Relaxed crystal structures

TiVW2C4 (R-3m), relaxed in r2SCAN:
{"group": "R-3m", "cell": {"a": 2.963, "c": 31.707}, "sites": [["Ti", "3a", 0, 0, 0], ["W", "6c", 0, 0, 0.4149], ["V", "3b", 0, 0, 0.5], ["C", "6c", 0, 0, 0.2077], ["C", "6c", 0, 0, 0.2929]]}

TiWC2 (R-3m), relaxed in r2SCAN:
{"group": "R-3m", "cell": {"a": 3.001, "c": 31.161}, "sites": [["C", "3a", 0, 0, 0], ["C", "3b", 0, 0, 0.5], ["C", "6c", 0, 0, 0.0851], ["W", "6c", 0, 0, 0.3776], ["Ti", "6c", 0, 0, 0.2074]]}

TiMoC2 (R-3m), relaxed in PBEsol:
{"group": "R-3m", "cell": {"a": 2.989, "c": 30.732}, "sites": [["C", "3a", 0, 0, 0], ["C", "3b", 0, 0, 0.5], ["C", "6c", 0, 0, 0.0847], ["Mo", "6c", 0, 0, 0.3771], ["Ti", "6c", 0, 0, 0.2076]]}

Sc2W2C3N (R-3m), relaxed in r2SCAN:
{"group": "R-3m", "cell": {"a": 3.067, "c": 32.016}, "sites": [["C", "3a", 0, 0, 0], ["N", "3b", 0, 0, 0.5], ["C", "6c", 0, 0, 0.0807], ["W", "6c", 0, 0, 0.3753], ["Sc", "6c", 0, 0, 0.2076]]}

TiTaW2C4 (R-3m), relaxed in PBEsol:
{"group": "R-3m", "cell": {"a": 2.977, "c": 32.43}, "sites": [["Ti", "3a", 0, 0, 0], ["W", "6c", 0, 0, 0.4119], ["Ta", "3b", 0, 0, 0.5], ["C", "6c", 0, 0, 0.2117], ["C", "6c", 0, 0, 0.2942]]}

Ti2TaNbC4 (R-3m), relaxed in r2SCAN:
{"group": "R-3m", "cell": {"a": 3.117, "c": 30.453}, "sites": [["Ta", "3a", 0, 0, 0], ["Ti", "6c", 0, 0, 0.2498], ["Nb", "3b", 0, 0, 0.5], ["C", "6c", 0, 0, 0.1239], ["C", "6c", 0, 0, 0.3753]]}

Ti3NbC2N2 (R-3m), relaxed in PBEsol:
{"group": "R-3m", "cell": {"a": 3.037, "c": 29.732}, "sites": [["Ti", "3a", 0, 0, 0], ["Ti", "6c", 0, 0, 0.2515], ["Nb", "3b", 0, 0, 0.5], ["C", "6c", 0, 0, 0.1222], ["N", "6c", 0, 0, 0.3734]]}

Hf2TaNbC4 (R-3m), relaxed in PBEsol:
{"group": "R-3m", "cell": {"a": 3.193, "c": 31.373}, "sites": [["Ta", "3a", 0, 0, 0], ["Hf", "6c", 0, 0, 0.2498], ["Nb", "3b", 0, 0, 0.5], ["C", "6c", 0, 0, 0.1262], ["C", "6c", 0, 0, 0.3733]]}
